Relaxed point defects in Li3Ga2N3 (P3m1)

Each is one defect in a periodic cell, named by the atoms that it adds and removes. Nearby atoms may have rearranged, and its site needn't be the most stable one. Unless it was free, the lattice is the bulk crystal's, which may come from another functional.

One N vacancy (Ga24Li36N35, charge +3), loosely relaxed in r2SCAN:
95
Lattice="6.6134 0 -8.1393 -3.3067 5.7273 -8.1393 3.3067 5.7273 8.1393" pbc="T T T"
N 3.313 5.713 -16.097
Li 3.328 5.69 -14.063
Li 1.933 6.429 -11.737
Li 3.308 4.058 -11.639
Li 4.722 6.54 -11.644
N 1.585 4.718 -10.876
N 5.025 4.747 -10.867
N 3.258 7.761 -10.903
Ga 5.081 2.942 -10.13
Ga -0.015 5.581 -10.13
Ga 4.903 8.621 -10.12
Li 3.316 5.614 -9.88
N 1.681 2.861 -8.167
N 4.953 2.851 -8.173
N -0.004 5.747 -8.181
N 4.97 8.573 -8.188
N 3.304 5.725 -7.94
Ga 0.001 3.823 -7.596
Ga 3.317 3.833 -7.583
Ga 6.615 3.834 -7.609
Ga -1.671 6.67 -7.569
Ga 4.945 6.665 -7.586
Ga 3.311 9.529 -7.617
Ga 6.625 9.552 -7.578
Ga 5.028 0.953 -7.535
Ga 1.65 6.623 -7.524
Li 1.613 2.911 -6.081
Li 5.028 2.863 -6.088
Li -0.036 5.664 -6.066
Li 6.664 5.681 -6.102
Li 1.687 8.635 -6.088
Li 4.907 8.605 -6.087
Li 3.266 5.754 -5.915
N 0.012 3.828 -5.681
N 6.604 3.829 -5.672
N 3.299 9.532 -5.708
N 4.911 0.967 -5.55
N 3.33 3.748 -5.516
N -1.61 6.722 -5.538
N 1.568 6.728 -5.541
N 5.037 6.706 -5.521
N 6.618 9.456 -5.544
Li 4.995 4.764 -5.204
Li 6.607 1.96 -4.928
Li -1.592 4.728 -4.876
Li 1.571 4.763 -4.908
Li 3.274 7.716 -4.919
Li 4.898 10.417 -4.923
Ga 3.325 1.878 -4.844
Ga 6.658 7.636 -4.845
Ga -0.029 7.651 -4.827
Li 0.012 3.827 -3.696
Li 6.692 3.774 -3.739
Li 3.301 9.533 -3.709
Li 1.445 0.829 -3.505
Li 3.146 3.948 -3.542
Li 1.858 6.566 -3.549
Li 4.771 6.768 -3.549
N 3.314 1.914 -2.769
N 8.139 4.747 -2.763
N 6.61 7.623 -2.765
N -0.039 7.66 -2.772
N 0.017 1.991 -2.733
N 1.602 4.753 -2.718
N 3.3 7.695 -2.725
N 1.708 10.457 -2.747
Ga 1.555 2.917 -1.964
Ga -0.013 5.675 -1.999
Ga 1.697 8.64 -2.001
Ga 4.866 8.652 -1.966
Ga 4.975 2.407 -1.866
Ga 7.024 5.939 -1.864
Li 2.96 5.937 -1.687
N 4.926 2.848 -0.048
N 1.662 2.855 -0.026
N 6.619 5.748 -0.045
N 0.004 5.755 -0.037
N 1.643 8.578 -0.045
N 3.323 5.733 0.167
Ga 3.28 3.853 0.566
Ga 1.678 6.69 0.573
Ga 4.943 6.694 0.563
Li 1.584 2.896 2.047
Li 6.614 5.643 2.043
Li 1.731 8.637 2.052
Li 3.337 5.733 2.204
N 3.295 3.757 2.589
N 1.625 6.722 2.585
N 5.042 6.721 2.586
Li 5.022 4.738 3.245
Li 1.609 4.754 3.204
Li 3.349 7.732 3.221
Li 2.018 6.559 4.538
Li 3.308 4.084 4.628
Li 3.417 5.766 6.389

One N vacancy (Ga24Li36N35, charge -3), loosely relaxed in r2SCAN:
95
Lattice="6.6134 0 -8.1393 -3.3067 5.7273 -8.1393 3.3067 5.7273 8.1393" pbc="T T T"
Li 3.403 5.735 -14.148
Li 1.968 6.521 -11.672
Li 3.338 4.057 -11.639
Li 4.76 6.546 -11.643
N 1.642 4.688 -10.913
N 3.372 7.7 -10.915
N 5.012 4.741 -10.849
Ga 0.094 5.661 -10.181
Ga 4.918 8.629 -10.169
Ga 5.029 2.897 -10.117
Li 3.341 5.702 -9.912
N 4.778 2.809 -8.177
N 0.094 5.653 -8.208
N 6.556 5.908 -8.157
N 1.745 8.561 -8.214
N 4.964 8.582 -8.187
N 6.554 11.344 -7.985
N 3.304 5.717 -7.947
Ga -1.695 6.675 -7.941
Ga 6.542 3.869 -7.723
Ga 4.973 0.914 -7.612
Ga 0.024 3.798 -7.594
Ga 3.254 3.83 -7.565
Ga 1.676 6.684 -7.581
Ga 4.903 6.71 -7.569
Ga 3.325 9.543 -7.623
Ga 6.599 9.512 -7.575
Li 5.024 2.886 -6.162
Li -0.054 5.694 -6.152
Li 1.647 8.704 -6.157
Li 6.581 5.657 -6.123
Li 4.892 8.622 -6.055
Li 1.604 2.894 -6.008
Li 3.289 5.714 -5.904
N 6.604 3.818 -5.76
N 0.01 3.815 -5.658
N 3.306 9.56 -5.687
N 4.948 0.965 -5.605
N -1.583 6.728 -5.561
N 1.581 6.74 -5.558
N 3.299 3.736 -5.525
N 4.986 6.717 -5.526
N 6.624 9.443 -5.534
Li 6.665 1.977 -4.97
Li 4.967 4.686 -4.859
Ga -0.028 7.683 -4.86
Li 3.245 7.725 -4.901
Li 4.947 10.475 -4.919
Ga 3.389 1.881 -4.82
Li -1.537 4.736 -4.838
Li 1.57 4.774 -4.849
Ga 6.596 7.604 -4.805
Li 6.627 3.796 -3.721
Li 3.328 9.56 -3.701
Li 0.105 3.749 -3.565
Li 4.664 6.507 -3.499
Li 8.479 6.531 -3.483
Li 1.831 6.584 -3.474
Li 1.538 1.048 -3.277
Li 3.152 3.89 -3.288
N 3.555 1.773 -2.87
N 8.183 4.731 -2.757
N 6.568 7.598 -2.781
N 0.009 7.69 -2.782
N 3.291 7.728 -2.755
N -0.068 1.975 -2.706
N 5.013 4.692 -2.749
N 1.555 4.791 -2.688
N 1.756 10.499 -2.731
Ga 5.061 2.833 -2.043
Ga -0.003 5.648 -1.969
Ga 6.583 5.623 -2.026
Ga 4.897 8.608 -2.029
Ga 1.724 8.669 -2.015
Li 3.252 5.725 -1.773
Ga 1.391 2.984 -1.25
N 6.594 5.733 -0.057
N 4.965 8.587 -0.054
N 1.646 8.608 -0.04
N 3.346 5.854 0.18
Ga 3.254 3.884 0.25
Ga 1.666 6.706 0.558
Ga 4.972 6.722 0.574
Li 1.622 2.888 1.875
Li 6.624 5.659 2.04
Li 1.721 8.622 2.092
Li 3.327 5.691 2.163
N 3.3 3.782 2.597
N 1.58 6.708 2.598
N 5.063 6.733 2.608
Li 1.594 4.713 3.186
Li 5.025 4.807 3.298
Li 3.314 7.666 3.298
Li 3.317 4.138 4.635
Li 3.3 5.76 6.349

One N vacancy (Ga24Li36N35, charge -1), loosely relaxed in r2SCAN:
95
Lattice="6.6134 0 -8.1393 -3.3067 5.7273 -8.1393 3.3067 5.7273 8.1393" pbc="T T T"
N 3.375 5.774 -16.104
Li 3.355 5.746 -14.107
Li 3.305 4.083 -11.656
Li 4.72 6.548 -11.653
Li 1.932 6.525 -11.649
N 1.617 4.707 -10.89
N 5.001 4.747 -10.885
N 3.347 7.711 -10.91
Ga 0.055 5.67 -10.171
Ga 4.904 8.642 -10.167
Ga 4.951 2.904 -10.146
Li 3.321 5.709 -9.911
N 4.783 2.823 -8.196
N 0.068 5.699 -8.188
N 6.56 5.887 -8.185
N 1.719 8.565 -8.195
N 4.998 8.619 -8.195
N 3.31 5.719 -7.95
Ga 6.537 3.851 -7.782
Ga 4.987 0.945 -7.609
Ga 0.006 3.802 -7.605
Ga 3.243 3.823 -7.572
Ga -1.535 6.729 -7.598
Ga 1.691 6.675 -7.576
Ga 4.919 6.718 -7.577
Ga 3.333 9.553 -7.619
Ga 6.643 9.586 -7.595
Li 5.009 2.9 -6.163
Li 1.593 2.866 -6.063
Li 0.034 5.648 -6.07
Li 6.588 5.651 -6.146
Li 1.738 8.639 -6.071
Li 4.921 8.641 -6.092
Li 3.312 5.713 -5.915
N 6.62 3.806 -5.81
N 0.006 3.805 -5.674
N 3.327 9.558 -5.685
N 4.93 0.979 -5.589
N 6.631 9.474 -5.563
N 3.295 3.732 -5.534
N -1.558 6.718 -5.542
N 1.609 6.718 -5.534
N 5.01 6.721 -5.543
Li 6.61 1.978 -4.945
Li -1.587 4.732 -4.893
Li 1.613 4.721 -4.859
Li 4.984 4.702 -4.883
Li 3.318 7.711 -4.885
Li 4.925 10.477 -4.911
Ga 3.357 1.887 -4.823
Ga 0.024 7.645 -4.806
Ga 6.607 7.619 -4.831
Li -0.008 3.812 -3.687
Li 6.619 3.804 -3.716
Li 3.324 9.556 -3.693
Li 1.898 6.545 -3.476
Li 4.702 6.517 -3.494
Li 8.489 6.541 -3.486
Li 1.507 0.983 -3.366
Li 3.204 3.928 -3.361
N 3.458 1.822 -2.827
N 5.017 4.701 -2.753
N 8.193 4.74 -2.764
N 6.583 7.618 -2.797
N 0.007 7.668 -2.778
N -0.058 1.998 -2.728
N 1.542 4.767 -2.714
N 3.299 7.71 -2.746
N 1.742 10.492 -2.729
Ga 5.042 2.852 -2.038
Ga 6.596 5.628 -2.027
Ga -0.041 5.709 -2.001
Ga 4.885 8.616 -2.022
Ga 1.733 8.655 -2.017
Li 3.29 5.683 -1.765
Ga 1.134 3.152 -1.619
N 6.614 5.732 -0.062
N 4.931 8.555 -0.051
N 1.651 8.588 -0.048
N 3.293 5.662 0.188
Ga 3.32 3.704 0.538
Ga 1.664 6.664 0.549
Ga 4.936 6.645 0.557
Li 6.628 5.666 2.035
Li 1.614 2.901 2.058
Li 1.72 8.608 2.056
Li 3.316 5.687 2.195
N 3.33 3.745 2.617
N 1.589 6.708 2.587
N 5.037 6.709 2.591
Li 1.586 4.748 3.211
Li 5.042 4.788 3.285
Li 3.313 7.672 3.269
Li 3.319 4.134 4.648
Li 3.344 5.772 6.363

One N vacancy (Ga24Li36N35, charge +2, atomic moments summing to 0.5 μB), loosely relaxed in r2SCAN:
95
Lattice="6.6134 0 -8.1393 -3.3067 5.7273 -8.1393 3.3067 5.7273 8.1393" pbc="T T T"
N 3.314 5.716 -16.096
Li 3.321 5.705 -14.065
Li 1.918 6.466 -11.698
Li 3.31 4.073 -11.637
Li 4.728 6.539 -11.646
N 1.589 4.721 -10.878
N 5.023 4.742 -10.87
N 3.286 7.732 -10.894
Ga 5.064 2.925 -10.136
Ga -0.005 5.605 -10.137
Ga 4.907 8.62 -10.132
Li 3.311 5.657 -9.891
N 4.948 2.848 -8.178
N -0.006 5.745 -8.185
N 4.974 8.572 -8.189
N 3.304 5.729 -7.946
Ga 5.011 0.948 -7.559
Ga 0.005 3.821 -7.601
Ga 3.315 3.837 -7.583
Ga 6.611 3.828 -7.609
Ga 1.652 6.641 -7.552
Ga -1.669 6.675 -7.574
Ga 4.947 6.664 -7.584
Ga 3.313 9.535 -7.614
Ga 6.622 9.555 -7.58
Li 1.61 2.906 -6.084
Li 5.027 2.866 -6.091
Li -0.02 5.664 -6.076
Li 6.652 5.675 -6.096
Li 1.697 8.63 -6.087
Li 4.908 8.61 -6.088
Li 3.274 5.747 -5.925
N 0.01 3.825 -5.684
N 6.605 3.826 -5.675
N 3.305 9.535 -5.701
N 4.907 0.973 -5.551
N 3.325 3.747 -5.527
N -1.602 6.721 -5.542
N 1.577 6.726 -5.548
N 5.033 6.707 -5.53
N 6.618 9.462 -5.546
Li 5 4.756 -5.123
Li 6.613 1.971 -4.91
Li -1.59 4.731 -4.883
Li 1.581 4.751 -4.902
Li 3.29 7.711 -4.909
Li 4.9 10.433 -4.913
Ga 3.321 1.887 -4.838
Ga -0.018 7.646 -4.828
Ga 6.644 7.638 -4.837
Li 0.009 3.824 -3.693
Li 6.641 3.802 -3.702
Li 3.306 9.535 -3.701
Li 1.434 0.823 -3.502
Li 3.212 3.988 -3.518
Li 1.866 6.56 -3.54
Li 4.77 6.688 -3.523
Li 0.008 9.812 -3.505
N 3.313 1.907 -2.774
N 8.173 4.739 -2.756
N 6.613 7.634 -2.771
N -0.023 7.65 -2.776
N 0.014 1.989 -2.736
N 1.601 4.749 -2.725
N 3.306 7.694 -2.729
N 1.719 10.456 -2.746
Ga 1.565 2.913 -1.981
Ga -0.009 5.664 -2.003
Ga 1.71 8.634 -2.005
Ga 4.876 8.646 -1.982
Ga 4.994 2.595 -1.932
Ga 6.865 5.829 -1.931
Li 3.03 5.893 -1.703
N 4.936 2.847 -0.047
N 1.664 2.859 -0.034
N 6.62 5.749 -0.045
N 0.007 5.752 -0.039
N 1.643 8.58 -0.045
N 4.987 8.583 -0.035
N 3.315 5.729 0.177
Ga 3.292 3.845 0.564
Ga 1.675 6.687 0.573
Ga 4.942 6.686 0.563
Li 1.587 2.897 2.049
Li 6.615 5.648 2.048
Li 1.725 8.634 2.053
Li 3.326 5.729 2.21
N 3.3 3.753 2.59
N 1.614 6.72 2.591
N 5.037 6.719 2.589
Li 1.601 4.742 3.228
Li 5.026 4.737 3.247
Li 3.336 7.724 3.23
Li 1.978 6.554 4.58
Li 3.377 5.756 6.384

One N vacancy (Ga24Li36N35, charge -2, atomic moments summing to 0.7 μB), loosely relaxed in r2SCAN:
95
Lattice="6.6134 0 -8.1393 -3.3067 5.7273 -8.1393 3.3067 5.7273 8.1393" pbc="T T T"
N 3.292 5.674 -16.115
Li 3.368 5.73 -14.128
Li 1.951 6.522 -11.663
Li 4.747 6.547 -11.656
Li 3.325 4.068 -11.645
N 1.633 4.693 -10.903
N 5.012 4.744 -10.87
N 3.366 7.703 -10.921
Ga 0.079 5.661 -10.176
Ga 4.914 8.634 -10.173
Ga 5.001 2.906 -10.119
Li 3.336 5.706 -9.913
N 4.771 2.816 -8.179
N 0.076 5.676 -8.198
N 6.555 5.911 -8.165
N 1.727 8.563 -8.21
N 4.974 8.599 -8.194
N 3.305 5.72 -7.949
Ga -1.637 6.695 -7.767
Ga 6.525 3.868 -7.748
Ga 4.975 0.927 -7.612
Ga 0.012 3.8 -7.597
Ga 3.242 3.828 -7.564
Ga 1.679 6.679 -7.581
Ga 4.906 6.72 -7.569
Ga 3.326 9.548 -7.623
Ga 6.613 9.538 -7.584
Li 5.013 2.891 -6.161
Li -0.01 5.668 -6.118
Li 6.583 5.66 -6.13
Li 4.903 8.631 -6.065
Li 1.689 8.673 -6.126
Li 1.6 2.881 -6.031
Li 3.299 5.714 -5.909
N 6.606 3.817 -5.781
N 0.009 3.81 -5.659
N 3.311 9.558 -5.687
N 4.94 0.97 -5.6
N -1.575 6.725 -5.591
N 3.294 3.736 -5.525
N 1.591 6.728 -5.547
N 4.995 6.72 -5.53
N 6.626 9.455 -5.544
Li 6.64 1.977 -4.967
Li -1.559 4.729 -4.865
Li 1.594 4.747 -4.851
Li 4.973 4.691 -4.868
Ga -0.009 7.666 -4.855
Li 3.273 7.716 -4.891
Li 4.933 10.474 -4.912
Ga 3.376 1.881 -4.822
Ga 6.602 7.611 -4.811
Li 6.625 3.8 -3.726
Li 3.326 9.555 -3.698
Li 0.063 3.775 -3.607
Li 4.68 6.509 -3.499
Li 8.498 6.542 -3.471
Li 1.854 6.561 -3.466
Li 1.536 1.023 -3.307
Li 3.178 3.9 -3.316
N 3.519 1.789 -2.853
N 5.018 4.694 -2.752
N 8.193 4.735 -2.764
N 6.586 7.608 -2.784
N 0.008 7.676 -2.795
N 3.295 7.717 -2.75
N -0.035 1.992 -2.674
N 1.556 4.764 -2.667
N 1.75 10.493 -2.735
Ga 5.057 2.839 -2.046
Ga 6.592 5.625 -2.029
Ga -0.022 5.674 -1.976
Ga 4.895 8.61 -2.025
Ga 1.73 8.662 -2.017
Li 3.276 5.708 -1.766
Ga 1.269 3.085 -1.414
N 6.602 5.732 -0.061
N 4.945 8.575 -0.051
N 1.647 8.6 -0.044
N 3.324 5.784 0.182
Ga 3.288 3.813 0.37
Ga 1.664 6.693 0.556
Ga 4.958 6.692 0.565
Li 1.605 2.903 1.934
Li 6.625 5.661 2.036
Li 1.721 8.616 2.08
Li 3.323 5.698 2.174
N 3.305 3.762 2.564
N 1.588 6.711 2.6
N 5.052 6.723 2.601
Li 1.591 4.732 3.192
Li 5.035 4.802 3.287
Li 3.322 7.669 3.289
Li 3.319 4.132 4.631
Li 3.33 5.754 6.361

One Ga vacancy (Ga23Li36N36, charge -3), loosely relaxed in r2SCAN:
95
Lattice="6.6134 0 -8.1393 -3.3067 5.7273 -8.1393 3.3067 5.7273 8.1393" pbc="T T T"
Li 3.228 5.68 -14.109
Li 5.039 6.725 -11.807
Li 3.321 4.134 -11.633
Li 1.923 6.535 -11.647
N 1.575 4.733 -10.913
N 5.048 4.754 -10.87
N 3.328 7.705 -10.887
Ga 5.058 2.918 -10.16
Ga -0.012 5.645 -10.168
Ga 4.921 8.598 -10.103
Li 3.421 5.799 -9.97
N 4.975 2.83 -8.188
N 1.672 2.889 -8.188
N -0.002 5.77 -8.229
N 4.934 8.565 -8.128
N 3.364 5.703 -8.024
N 6.566 11.412 -8.025
Ga 4.959 0.915 -7.614
Ga 3.342 3.835 -7.616
Ga 4.969 6.648 -7.575
Ga 6.58 9.552 -7.576
Ga 6.723 3.757 -7.549
Ga -0.001 3.945 -7.55
Ga -1.694 6.658 -7.519
Ga 1.692 6.657 -7.519
Ga 3.198 9.483 -7.549
Li 1.601 2.933 -6.103
Li 5.047 2.873 -6.102
Li 6.646 5.639 -6.075
Li 4.868 8.607 -6.075
Li 3.385 5.679 -5.97
Li 0.003 5.986 -5.75
Li 1.432 8.465 -5.757
N 6.664 3.778 -5.652
N 0.01 3.882 -5.652
N 3.247 9.522 -5.652
N 4.862 0.962 -5.572
N 3.35 3.727 -5.572
N -1.769 6.611 -5.614
N 1.773 6.617 -5.615
N 5.057 6.691 -5.535
N 6.574 9.456 -5.536
Li 6.62 1.911 -4.936
Li 5.065 4.706 -4.87
Li -1.639 4.777 -4.928
Li 1.648 4.777 -4.936
Li 3.297 7.645 -4.927
Li 4.85 10.443 -4.871
Ga 3.306 1.908 -4.842
Ga 6.614 7.635 -4.806
Li 6.675 3.769 -3.693
Li 0.009 3.896 -3.693
Li 1.572 6.731 -3.67
Li -0.002 9.44 -3.672
Li 3.234 9.514 -3.694
Li 3.296 4.12 -3.509
Li 4.678 6.533 -3.492
N 3.306 1.907 -2.818
N 0.005 1.994 -2.775
N 5.032 4.724 -2.772
N 6.613 7.635 -2.766
N 8.205 4.705 -2.732
N 1.58 4.756 -2.746
N 3.28 7.72 -2.733
N 1.704 10.444 -2.748
N 0.001 7.635 -2.529
Ga 1.588 2.914 -2.028
Ga 5.035 2.893 -2.028
Ga 6.612 5.615 -2.021
Ga 0.013 5.691 -1.962
Ga 1.68 8.619 -1.963
Ga 4.863 8.647 -2.021
Li 3.185 5.789 -1.832
N 1.691 2.84 -0.088
N 4.924 2.839 -0.088
N 0.032 5.716 0.012
N 6.58 5.73 -0.049
N 1.646 8.623 0.011
N 3.296 5.787 0.113
Ga 4.927 6.701 0.524
Ga 3.309 3.864 0.619
Ga 1.676 6.706 0.563
Li 6.578 5.647 2.037
Li 1.714 8.662 2.063
Li 3.308 5.818 2.168
Li 1.875 2.731 2.385
N 3.304 3.953 2.524
N 1.598 6.76 2.604
N 5.016 6.763 2.567
Li 1.652 4.758 3.214
Li 4.958 4.766 3.205
Li 3.312 7.76 3.269
Li 1.923 6.509 4.647
Li 4.699 6.519 4.632
Li 3.312 5.587 6.308

One Ga vacancy (Ga23Li36N36, charge -2, atomic moments summing to 0.7 μB), loosely relaxed in r2SCAN:
95
Lattice="6.6134 0 -8.1393 -3.3067 5.7273 -8.1393 3.3067 5.7273 8.1393" pbc="T T T"
Li 3.213 5.684 -14.115
Li 5.035 6.728 -11.788
Li 3.313 4.128 -11.621
Li 1.914 6.529 -11.635
N 1.568 4.727 -10.909
N 5.047 4.757 -10.875
N 3.331 7.701 -10.889
Ga 5.053 2.921 -10.162
Ga -0.015 5.645 -10.174
Ga 4.923 8.598 -10.104
Li 3.426 5.798 -9.968
N 4.972 2.827 -8.19
N 1.67 2.888 -8.186
N -0.002 5.769 -8.226
N 4.935 8.562 -8.13
N 3.362 5.705 -8.022
N 6.571 11.413 -8.021
Ga 4.955 0.913 -7.616
Ga 3.344 3.834 -7.619
Ga 6.708 3.76 -7.563
Ga 0.001 3.938 -7.576
Ga 4.975 6.648 -7.577
Ga -1.697 6.662 -7.557
Ga 1.696 6.655 -7.556
Ga 3.209 9.487 -7.563
Ga 6.578 9.549 -7.579
Li 1.608 2.942 -6.111
Li 5.042 2.872 -6.105
Li 6.647 5.64 -6.08
Li 4.871 8.604 -6.079
Li 3.4 5.679 -5.975
Li 0.003 6.026 -5.753
Li 1.448 8.485 -5.786
N 6.671 3.766 -5.657
N 0.011 3.913 -5.659
N 3.237 9.507 -5.656
N 4.855 0.958 -5.57
N 3.345 3.73 -5.57
N -1.765 6.618 -5.626
N 1.773 6.621 -5.625
N 5.062 6.688 -5.534
N 6.579 9.462 -5.535
Li 6.599 1.9 -4.914
Li 5.067 4.7 -4.86
Li -1.65 4.771 -4.9
Li 1.664 4.767 -4.91
Li 3.319 7.631 -4.902
Li 4.85 10.436 -4.86
Ga 3.304 1.906 -4.839
Ga 6.616 7.636 -4.804
Li 6.679 3.767 -3.687
Li 0.009 3.902 -3.682
Li -0.003 9.451 -3.656
Li 3.232 9.509 -3.686
Li 1.579 6.729 -3.65
Li 3.306 4.116 -3.498
Li 4.692 6.527 -3.479
N 3.305 1.906 -2.817
N 0.004 2.006 -2.778
N 5.037 4.719 -2.767
N 6.613 7.634 -2.766
N 8.21 4.704 -2.734
N 1.583 4.759 -2.747
N 3.278 7.714 -2.733
N 1.7 10.442 -2.746
N 0.001 7.634 -2.529
Ga 1.59 2.913 -2.034
Ga 5.039 2.888 -2.033
Ga 6.618 5.612 -2.02
Ga 0.012 5.693 -1.964
Ga 1.679 8.617 -1.965
Ga 4.862 8.642 -2.023
Li 3.188 5.784 -1.829
N 1.687 2.84 -0.088
N 4.928 2.834 -0.087
N 0.037 5.715 0.01
N 6.577 5.727 -0.047
N 1.65 8.623 0.012
N 3.295 5.774 0.12
Ga 4.926 6.7 0.521
Ga 3.309 3.856 0.591
Ga 1.676 6.706 0.562
Li 6.575 5.647 2.032
Li 1.708 8.674 2.056
Li 3.307 5.823 2.169
Li 1.843 2.763 2.347
N 3.302 3.94 2.514
N 1.608 6.764 2.605
N 5.005 6.765 2.57
Li 1.648 4.762 3.228
Li 4.96 4.766 3.22
Li 3.312 7.759 3.281
Li 4.695 6.521 4.642
Li 1.922 6.514 4.659
Li 3.309 5.579 6.312

One interstitial N atom (Ga24Li36N37, charge +1, atomic moments summing to 1.4 μB), loosely relaxed in r2SCAN:
97
Lattice="6.6134 0 -8.1393 -3.3067 5.7273 -8.1393 3.3067 5.7273 8.1393" pbc="T T T"
N 3.303 5.726 -16.091
Li 3.306 5.738 -14.049
Li 3.335 4.123 -11.68
Li 1.903 6.53 -11.632
Li 4.748 6.541 -11.627
N 1.587 4.705 -10.893
N 5.033 4.727 -10.872
N 3.314 7.693 -10.881
Ga -0.007 5.624 -10.163
Ga 4.875 8.629 -10.153
Ga 5.047 2.896 -10.149
Li 3.35 5.744 -9.902
N 4.944 2.845 -8.186
N -0.01 5.719 -8.207
N 4.984 8.576 -8.193
N 1.712 2.861 -8.103
N 3.308 5.714 -7.954
Ga 4.975 0.942 -7.575
Ga 0.003 3.814 -7.597
Ga 6.613 3.798 -7.611
Ga -1.669 6.666 -7.586
Ga 1.655 6.662 -7.613
Ga 4.955 6.664 -7.604
Ga 3.305 9.523 -7.624
Ga 3.346 3.837 -7.526
Ga 6.583 9.582 -7.531
Li 1.607 2.871 -6.075
Li 5.036 2.856 -6.074
Li 6.622 5.649 -6.099
Li -0.011 5.651 -6.097
Li 1.68 8.629 -6.12
Li 4.912 8.624 -6.089
Li 3.308 5.684 -5.928
N 0.004 3.804 -5.682
N 6.616 3.805 -5.691
N 3.299 9.523 -5.704
N 1.557 6.696 -5.612
N 5.056 6.7 -5.602
N 4.897 0.97 -5.539
N 3.323 3.727 -5.521
N -1.592 6.712 -5.546
N 6.607 9.485 -5.525
Li 3.295 7.629 -5.16
Li 6.627 1.969 -4.876
Li -1.575 4.743 -4.888
Li 1.597 4.686 -4.926
Li 5.026 4.687 -4.929
Ga -0.011 7.65 -4.858
Li 4.884 10.451 -4.885
Ga 3.31 1.88 -4.807
Ga 6.622 7.648 -4.842
Li 0.004 3.8 -3.692
Li 6.612 3.809 -3.693
Li 3.301 9.452 -3.701
Li 1.703 6.434 -3.625
Li 4.902 6.432 -3.62
Li 3.312 4.089 -3.513
Li 8.489 6.538 -3.496
N 3.302 7.401 -3.33
N 3.305 1.866 -2.77
N 0.02 7.634 -2.777
N 6.592 7.633 -2.766
N 1.709 10.432 -2.76
N -0.006 1.963 -2.741
N 1.586 4.707 -2.74
N 5.033 4.712 -2.734
N 8.196 4.73 -2.738
N 3.304 7.837 -2.138
Ga 1.585 2.874 -2.022
Ga 5.03 2.876 -2.022
Ga 0.005 5.614 -1.994
Ga 6.616 5.619 -1.988
Ga 1.461 8.759 -1.869
Ga 5.145 8.758 -1.865
Li 3.306 5.605 -1.771
N 1.666 2.839 -0.058
N 4.933 2.851 -0.064
N 0.012 5.728 -0.049
N 6.617 5.731 -0.038
N 1.594 8.592 0.034
N 3.309 5.723 0.182
Ga 3.293 3.827 0.545
Ga 1.668 6.663 0.568
Ga 4.953 6.655 0.572
Li 1.588 2.888 2.037
Li 6.616 5.641 2.05
Li 1.71 8.629 2.063
Li 3.307 5.718 2.215
N 3.296 3.749 2.579
N 1.593 6.715 2.599
N 5.024 6.697 2.6
Li 1.576 4.736 3.235
Li 5.029 4.719 3.243
Li 3.304 7.693 3.251
Li 3.273 4.122 4.584
Li 4.707 6.527 4.638
Li 3.264 5.747 6.375

One interstitial N atom (Ga24Li36N37, charge +3), loosely relaxed in r2SCAN:
97
Lattice="6.6134 0 -8.1393 -3.3067 5.7273 -8.1393 3.3067 5.7273 8.1393" pbc="T T T"
N 3.315 5.728 -16.102
Li 3.321 5.753 -14.065
Li 3.374 4.172 -11.733
Li 1.897 6.544 -11.651
Li 4.748 6.549 -11.643
N 1.587 4.708 -10.894
N 5.031 4.729 -10.874
N 3.298 7.697 -10.875
Ga 5.078 2.902 -10.139
Ga -0.001 5.679 -10.127
Ga 4.846 8.635 -10.136
Li 3.379 5.774 -9.886
N 4.941 2.834 -8.183
N 0.003 5.733 -8.192
N 4.977 8.575 -8.175
N 3.305 5.717 -7.942
Ga 4.979 0.931 -7.569
Ga 0.014 3.822 -7.623
Ga 6.604 3.806 -7.605
Ga -1.666 6.678 -7.583
Ga 1.667 6.67 -7.589
Ga 4.94 6.672 -7.581
Ga 3.303 9.522 -7.598
Ga 3.357 3.84 -7.521
Ga 6.576 9.594 -7.533
Li 5.035 2.846 -6.076
Li 1.602 2.859 -6.098
Li -0.002 5.665 -6.095
Li 6.609 5.66 -6.09
Li 1.684 8.627 -6.098
Li 4.913 8.623 -6.081
Li 3.305 5.693 -5.918
N 0.014 3.809 -5.71
N 6.603 3.812 -5.686
N 3.302 9.511 -5.657
N 4.902 0.963 -5.539
N 3.315 3.719 -5.536
N -1.59 6.721 -5.549
N 1.57 6.715 -5.55
N 5.039 6.717 -5.543
N 6.623 9.495 -5.548
Li 3.299 7.638 -5.076
Li 6.621 1.971 -4.881
Li 1.605 4.672 -4.949
Li 5.011 4.672 -4.942
Li -1.558 4.754 -4.923
Ga -0.037 7.678 -4.861
Ga 6.647 7.673 -4.855
Li 4.921 10.462 -4.922
Ga 3.31 1.872 -4.827
Li -0.004 3.806 -3.716
Li 6.618 3.809 -3.705
Li 3.304 9.643 -3.726
Li 1.539 6.387 -3.619
Li 5.072 6.383 -3.612
Li 3.308 4.053 -3.55
Li 8.481 6.549 -3.511
N 3.306 6.943 -3.053
N 3.307 1.868 -2.775
N 0.01 1.973 -2.754
N -0.012 7.642 -2.773
N 6.626 7.634 -2.769
N 1.718 10.445 -2.76
N 1.567 4.696 -2.728
N 5.043 4.694 -2.719
N 8.199 4.731 -2.734
N 3.302 7.909 -2.391
Ga 1.592 2.852 -2.001
Ga 5.019 2.853 -1.993
Ga -0.028 5.602 -1.951
Ga 6.644 5.595 -1.945
Ga 1.293 8.839 -1.875
Ga 5.321 8.828 -1.872
Li 3.302 5.327 -1.697
N 4.941 2.848 -0.037
N 1.663 2.852 -0.048
N -0.009 5.741 -0.026
N 6.616 5.723 -0.018
N 1.617 8.587 -0.032
N 5.006 8.568 -0.03
N 3.299 5.724 0.162
Ga 3.294 3.823 0.57
Ga 4.948 6.637 0.566
Ga 1.659 6.659 0.557
Li 1.572 2.898 2.035
Li 1.727 8.634 2.03
Li 6.62 5.635 2.054
Li 3.292 5.739 2.197
N 3.288 3.767 2.577
N 1.591 6.727 2.582
N 5.022 6.695 2.586
Li 4.995 4.734 3.205
Li 1.56 4.752 3.214
Li 3.306 7.698 3.235
Li 3.24 4.175 4.538
Li 4.719 6.547 4.614
Li 3.238 5.785 6.381
